Relaxed surfaces of Sc2Rh5ZnB2 (P4/mbm)

Miller indices refer to the conventional cell with roughly a = 9.2 Å, c = 3.0 Å. A slab's termination, or an adsorbate's site, needn't be the most stable one. Unless it was free, the lattice is the bulk crystal's, which may come from another functional.

A (110) slab (8 B, 20 Rh, 8 Sc and 4 Zn atoms), relaxed in r2SCAN:
40
Lattice="3.0376 0 0 0 13.1203 0 0 0 28.0203" pbc="T T F"
Zn 0 0.093 7.582
Rh 1.519 1.948 8.489
Rh 1.519 4.843 8.63
Sc 0 9.73 8.576
B 0 3.423 8.904
Rh 1.519 12.065 9.245
Rh 1.519 7.462 9.332
Sc 0 1.005 10.71
B 0 8.127 10.677
Rh 1.519 9.816 10.721
B 0 11.478 10.705
Rh 1.519 3.297 10.771
Sc 0 5.555 10.849
Rh 1.519 12.161 12.068
Rh 1.519 7.526 12.153
B 0 3.258 12.362
Rh 1.519 1.863 13.049
Sc 0 9.815 13.035
Rh 1.519 4.645 13.118
Zn 0 6.537 14.031
Zn 0 13.097 13.989
Rh 1.519 11.205 14.903
Sc 0 3.255 14.986
Rh 1.519 8.423 14.971
B 0 9.819 15.658
Rh 1.519 0.966 15.867
Rh 1.519 5.601 15.952
Rh 1.519 9.857 17.25
Sc 0 12.115 17.171
B 0 1.567 17.344
Rh 1.519 3.255 17.299
B 0 4.918 17.315
Sc 0 7.565 17.311
Rh 1.519 0.901 18.688
Rh 1.519 5.505 18.776
B 0 9.983 19.116
Sc 0 3.17 19.444
Rh 1.519 11.403 19.391
Rh 1.519 8.508 19.532
Zn 0 6.654 20.439

A (310) slab (16 B, 40 Rh, 16 Sc and 8 Zn atoms), relaxed in r2SCAN with the first 32 atoms held:
80
Lattice="3.0376 0 0 0 29.338 0 0 0 27.3748" pbc="T T F"
Rh 1.519 24.727 11.359
Rh 1.519 8.818 11.772
B 0 20.549 11.863
Sc 0 11.298 11.999
Sc 0 6.459 12.153
Zn 0 0 12.59
Rh 1.519 2.116 12.574
B 0 3.661 12.603
Zn 0 14.669 12.59
B 0 25.677 12.578
Rh 1.519 27.222 12.606
Sc 0 22.879 13.028
Sc 0 18.04 13.182
B 0 8.789 13.318
Rh 1.519 20.52 13.408
Rh 1.519 4.611 13.822
Rh 1.519 12.966 13.847
Rh 1.519 10.268 14.057
Rh 1.519 24.937 14.057
Rh 1.519 7.57 14.267
Rh 1.519 15.926 14.293
Rh 1.519 0.016 14.706
B 0 11.747 14.797
Sc 0 2.496 14.932
Sc 0 26.996 15.086
Zn 0 5.868 15.524
B 0 16.875 15.512
Rh 1.519 18.421 15.54
Zn 0 20.537 15.524
Rh 1.519 22.653 15.508
B 0 24.198 15.536
Sc 0 14.077 15.962
B 0 26.464 7.9
Rh 1.519 1.382 8.139
Rh 1.519 27.96 8.063
Rh 1.519 4.121 8.534
Rh 1.519 25.311 8.595
B 0 0.125 8.838
Rh 1.519 17.637 8.87
Sc 0 20.042 9.192
Sc 0 15.318 9.341
B 0 5.219 9.456
Zn 0 8.819 9.614
Zn 0 23.395 9.585
Rh 1.519 10.977 9.75
Rh 1.519 6.709 9.768
B 0 12.407 9.788
Sc 0 2.393 10.136
Sc 0 27.016 10.307
B 0 17.614 10.365
Rh 1.519 0.001 10.459
Rh 1.519 13.524 10.658
Rh 1.519 21.757 10.856
Rh 1.519 4.42 11.146
Rh 1.519 19.082 11.131
Rh 1.519 16.374 11.336
Sc 0 9.222 16.132
B 0 29.333 16.238
Rh 1.519 11.724 16.343
Rh 1.519 4.161 16.742
Rh 1.519 25.07 16.801
Rh 1.519 1.47 16.986
Rh 1.519 16.165 16.972
Rh 1.519 7.131 17.199
Rh 1.519 28.131 17.267
Rh 1.519 20.597 17.613
Sc 0 22.765 17.742
B 0 2.981 17.773
Sc 0 18.288 17.965
Rh 1.519 13.867 18.342
Rh 1.519 9.622 18.352
Zn 0 26.39 18.358
Zn 0 11.747 18.481
B 0 8.06 18.555
B 0 15.387 18.563
Sc 0 5.376 18.764
Sc 0 0.513 18.92
Rh 1.519 2.889 19.247
Rh 1.519 16.49 19.545
Rh 1.519 7.259 19.862

A (311) slab (20 B, 50 Rh, 20 Sc and 10 Zn atoms), relaxed in r2SCAN with the first 36 atoms held:
100
Lattice="9.7621 0 0 -2.8355 12.6914 0 0 0 24.9309" pbc="T T F"
Zn 2.518 1.534 10.627
Rh 7.399 1.534 10.627
B 5.815 3.125 10.618
Rh 1.1 7.879 10.627
Zn 5.981 7.879 10.627
B 6.148 12.634 10.636
Rh 5.833 5.285 10.796
Rh 3.596 8.915 10.778
Sc 8.473 4.054 10.942
Sc 3.12 6.05 11.053
Rh 0.777 11.908 11.094
B 1.739 9.967 11.15
Rh 0.133 1.613 11.67
Rh 3.958 3.424 11.694
B -0.484 7.761 12.214
Rh 0.479 5.821 12.27
Sc -1.864 11.678 12.312
Sc 5.38 0.983 12.422
Rh 7.421 8.814 12.586
Rh 5.185 12.444 12.568
B 8.038 1.912 12.746
Zn 1.573 3.504 12.737
Rh 6.454 3.504 12.737
B 4.87 5.095 12.728
Rh 0.155 9.849 12.737
Zn 5.036 9.849 12.737
Rh 4.887 7.254 12.907
Rh 2.651 10.885 12.888
Sc 7.528 6.024 13.052
Rh 2.667 1.186 13.204
Sc 2.174 8.02 13.163
B 0.794 11.937 13.26
Rh 8.95 3.583 13.781
Rh 3.013 5.394 13.804
B -1.429 9.731 14.324
Rh -0.466 7.791 14.381
Rh -0.796 10.314 7.726
Rh 2.982 12.195 7.768
B 1.42 3.931 8.125
Sc 0.026 7.672 8.082
Rh 2.315 2.122 8.207
Sc 4.634 9.541 8.249
Zn 6.885 5.895 8.421
Rh -0.486 4.788 8.495
Rh 7.069 8.513 8.463
B 7.087 10.659 8.523
Zn 0.579 12.306 8.467
B 6.726 1.138 8.556
Rh 1.995 5.95 8.604
Rh 5.519 12.237 8.584
Sc -0.237 1.946 8.807
Rh 6.821 3.294 8.754
Sc 4.079 3.997 8.817
Rh 4.496 6.945 8.812
B 2.677 8.006 8.953
Rh 1.77 9.906 8.977
Rh 4.893 1.458 9.607
Rh -1.737 12.305 9.614
B 0.462 5.807 10.082
Rh 1.438 3.852 10.236
Sc -0.896 9.689 10.186
Sc 3.516 11.661 10.279
Rh -1.411 6.841 10.473
Rh 6.148 10.467 10.492
Sc 0.019 0.998 14.438
Sc 4.402 2.995 14.52
Rh 7.08 1.742 14.7
Rh 6.474 10.809 14.661
Zn 0.613 5.513 14.819
Rh 5.51 5.467 14.806
Zn 4.087 11.838 14.801
B 7.124 3.876 14.9
B 3.938 7.053 14.863
Rh -0.762 11.794 14.873
Rh 4.558 0.182 14.994
Rh 3.963 9.235 14.971
Sc 6.561 8.045 15.147
Rh 1.681 3.182 15.247
Sc 1.179 9.963 15.333
B 2.664 1.228 15.361
Rh 7.958 5.579 15.94
Rh 2.097 7.445 15.938
Rh -1.509 9.735 16.445
B -2.37 11.708 16.486
Rh 8.401 0.091 16.646
Sc 8.818 3.022 16.708
Rh 6.051 3.686 16.717
Sc 3.349 5.036 16.695
Rh 4.716 7.337 16.829
Rh 1.149 1.057 16.872
B 6.103 5.76 16.879
Zn -0.291 7.444 16.931
B 3.073 9.03 16.872
Rh 2.941 11.084 16.94
Rh 3.613 2.245 16.978
Zn 5.996 1.084 17.062
Rh 0.808 4.925 17.237
Sc 5.403 10.273 17.163
Sc 0.409 12.278 17.324
B 1.685 3.095 17.357

A (221) slab (20 B, 50 Rh, 20 Sc and 10 Zn atoms), relaxed in r2SCAN with the first 34 atoms held:
100
Lattice="11.0896 0 0 3.3281 10.5784 0 0 0 26.0621" pbc="T T F"
Rh 3.068 1.06 10.969
Rh 9.14 7.898 10.969
Rh 5.246 6.187 11.264
Rh 3.596 8.436 11.264
Sc 6.4 8.764 11.467
B 10.664 3.756 11.907
Rh 12.474 5.084 11.917
B 3.195 6.412 11.926
Rh 8.594 10.373 11.917
Sc 7.459 1.404 12.366
Rh 10.263 1.732 12.57
Rh 8.613 3.981 12.57
Rh 4.718 2.27 12.864
Rh 10.791 9.109 12.864
B 3.455 0.518 13.031
Sc 1.914 2.618 13.031
Zn 6.097 4.474 13.031
Sc 10.281 6.329 13.031
B 8.74 8.43 13.031
Zn 13.306 9.763 13.031
Rh 7.476 6.677 13.198
Rh 4.732 10.417 13.198
Rh 3.582 4.966 13.493
Rh 13.021 7.215 13.493
Sc 4.736 7.543 13.696
B 9 2.535 14.136
Rh 10.81 3.863 14.145
Rh 6.929 9.152 14.145
B 12.621 5.192 14.155
Sc 5.795 0.183 14.595
Rh 8.599 0.511 14.798
Rh 6.949 2.76 14.798
Rh 3.054 1.049 15.093
Rh 9.127 7.888 15.093
B 2.825 6.141 7.602
Rh 4.443 7.328 7.615
Sc 10.921 3.944 7.934
Rh 2.534 4.175 8.21
Rh 11.952 6.453 8.21
Zn 2.221 1.602 8.489
Zn 9.403 6.927 8.489
Rh 10.641 1.037 8.582
Rh 8.063 4.55 8.582
Sc 5.46 5.145 8.6
Sc 13.756 8.954 8.6
B 8.72 0.322 8.708
B 6.805 2.932 8.708
Rh 4.721 2.413 8.838
Rh 10.928 9.069 8.838
Rh 6.951 7.451 9.132
Rh 5.313 9.683 9.132
Sc 8.079 9.996 9.125
B 4.89 7.656 9.635
Rh 6.902 0.996 9.673
B 12.35 4.993 9.691
Rh 3.045 6.302 9.756
Sc 9.09 2.601 10.04
Rh 11.92 2.957 10.327
Rh 10.279 5.194 10.327
Rh 6.414 3.48 10.71
Rh 12.453 10.363 10.71
Zn 0.567 0.405 10.82
B 5.093 1.723 10.794
Sc 3.628 3.864 10.812
Zn 7.766 5.709 10.82
Sc 11.984 7.59 10.812
B 10.381 9.63 10.794
Zn 4.436 3.242 15.221
Zn 11.633 8.548 15.221
Sc 11.263 1.358 15.25
Sc 8.556 5.047 15.25
B 7.097 7.205 15.281
B 5.122 9.897 15.281
Rh 5.791 5.447 15.387
Rh 3.053 9.178 15.387
Rh 1.938 3.752 15.72
Rh 11.369 6.012 15.72
Sc 3.089 6.335 15.938
B 10.981 3.989 16.349
Rh 5.352 7.995 16.343
B 7.303 1.29 16.431
Rh 9.047 2.57 16.449
Rh 5.272 1.516 16.901
Rh 10.238 9.863 16.901
Sc 7.436 9.524 16.952
Rh 7.474 6.514 17.237
Rh 4.576 10.464 17.237
B 5.394 5.971 17.423
B 3.434 8.643 17.423
Sc 9.424 0.015 17.494
Sc 6.723 3.696 17.494
Rh 4.106 4.277 17.507
Rh 12.521 7.922 17.507
Zn 2.84 1.972 17.601
Zn 9.942 7.407 17.601
Rh 11.416 2.515 17.792
Rh 9.706 4.846 17.792
Sc 12.498 5.101 18.171
B 9.597 2.973 18.39
Rh 3.827 6.876 18.39

A (201) slab (20 B, 50 Rh, 20 Sc and 10 Zn atoms), relaxed in r2SCAN:
100
Lattice="9.2775 0 0 0 11.0896 0 0 0 27.606" pbc="T T F"
Zn 9.226 0.147 7.559
Rh 0.645 2.681 7.864
Rh 4.018 8.233 7.86
B 1.118 4.614 8.224
B 3.564 10.146 8.213
Sc 7.737 4.009 8.283
Sc 6.194 9.588 8.287
Rh 6.635 6.921 8.542
Rh 7.257 1.394 8.555
Rh 4.664 0.82 8.826
Rh 9.262 6.355 8.8
Rh 2.013 0.17 9.049
Sc 3.029 2.925 8.963
Sc 1.637 8.467 8.982
Rh 2.644 5.73 9.104
B 5.781 2.669 9.288
B 8.068 8.122 9.354
Rh 8.57 10.157 9.745
Rh 5.327 4.672 9.759
Zn 4.62 7.146 10.038
Zn 0.008 1.604 10.056
Rh 0.656 4.138 10.234
Rh 3.986 9.689 10.245
B 3.476 0.714 10.593
B 1.187 6.25 10.578
Sc 6.25 0.262 10.885
Rh 7.267 3.056 10.919
Sc 7.672 5.811 10.865
Rh 6.64 8.596 10.947
Rh 4.635 2.53 11.253
Rh 0.009 8.061 11.257
Rh 2.013 1.954 11.605
Sc 3.04 4.698 11.584
Rh 2.63 7.517 11.623
Sc 1.6 10.238 11.584
B 5.798 4.335 11.856
B 8.109 9.844 11.888
Rh 8.601 0.805 12.388
Rh 5.313 6.373 12.401
Zn 9.263 3.31 12.574
Zn 4.644 8.866 12.594
Rh 3.971 0.304 12.665
Rh 0.679 5.833 12.651
B 3.472 2.365 13.144
B 1.168 7.899 13.151
Sc 6.259 1.96 13.436
Rh 7.257 4.699 13.441
Sc 7.667 7.493 13.437
Rh 6.66 10.251 13.468
Rh 4.64 4.162 13.797
Rh 0.001 9.703 13.809
Rh 2.021 3.614 14.138
Sc 1.62 0.815 14.17
Sc 3.028 6.372 14.169
Rh 2.618 9.166 14.165
B 8.11 0.41 14.462
B 5.807 5.966 14.455
Rh 8.61 2.472 14.941
Zn 0.006 4.999 15.012
Rh 5.318 8.032 14.955
Zn 4.624 10.555 15.032
Rh 3.963 1.971 15.218
Rh 0.674 7.492 15.205
B 3.47 4.021 15.719
B 1.159 9.53 15.75
Rh 6.651 0.822 16.001
Sc 6.239 3.627 16.022
Rh 7.269 6.348 15.983
Sc 7.679 9.167 16.023
Rh 4.648 5.804 16.349
Rh 9.273 0.246 16.353
Sc 1.611 2.513 16.722
Rh 2.001 5.269 16.659
Sc 3.034 8.054 16.741
Rh 2.628 10.809 16.687
B 8.115 2.062 17.013
B 5.826 7.615 17.028
Rh 8.625 4.176 17.361
Rh 5.294 9.727 17.372
Zn 4.647 1.172 17.55
Zn 9.258 6.719 17.568
Rh 0.688 9.193 17.847
Rh 3.931 3.708 17.861
B 1.142 0.107 18.318
B 3.429 5.743 18.253
Rh 7.283 8.135 18.502
Rh 6.652 2.605 18.557
Sc 6.276 5.398 18.624
Sc 7.668 10.94 18.643
Rh 0.026 1.956 18.78
Rh 4.623 7.511 18.806
Rh 2.618 1.381 19.051
Rh 1.996 6.944 19.064
Sc 1.555 4.277 19.319
Sc 3.098 9.856 19.323
B 8.203 3.719 19.393
B 5.757 9.251 19.382
Rh 5.283 0.095 19.742
Rh 8.656 5.632 19.746
Zn 4.587 2.629 20.047

A (110) slab (8 B, 20 Rh, 8 Sc and 4 Zn atoms), relaxed in r2SCAN with the first 14 atoms held:
40
Lattice="3.0376 0 0 0 13.1203 0 0 0 27.0596" pbc="T T F"
Rh 1.519 0.961 12.125
Rh 1.519 5.599 12.125
B 0 9.84 12.384
Sc 0 3.28 13.032
Rh 1.519 8.446 13.049
Rh 1.519 11.235 13.049
Zn 0 0 14.01
Zn 0 6.56 14.01
Rh 1.519 1.885 14.971
Rh 1.519 4.675 14.971
Sc 0 9.84 14.989
B 0 3.28 15.637
Rh 1.519 7.521 15.896
Rh 1.519 12.16 15.896
Zn 0 6.579 7.558
Zn 0 13.101 7.558
Rh 1.519 8.41 8.502
Rh 1.519 11.27 8.502
Sc 0 3.28 8.576
B 0 9.84 8.915
Rh 1.519 1.023 9.292
Rh 1.519 5.538 9.292
Rh 1.519 3.28 10.735
Rh 1.519 9.84 10.744
B 0 1.62 10.754
B 0 4.94 10.754
Sc 0 7.57 10.758
Sc 0 12.11 10.758
Sc 0 1.01 17.269
Rh 1.519 3.28 17.26
Sc 0 5.55 17.269
Rh 1.519 9.84 17.297
B 0 8.144 17.364
B 0 11.536 17.364
Rh 1.519 7.496 18.718
Rh 1.519 12.185 18.718
B 0 3.28 19.102
Rh 1.519 1.807 19.434
Rh 1.519 4.753 19.434
Sc 0 9.84 19.428
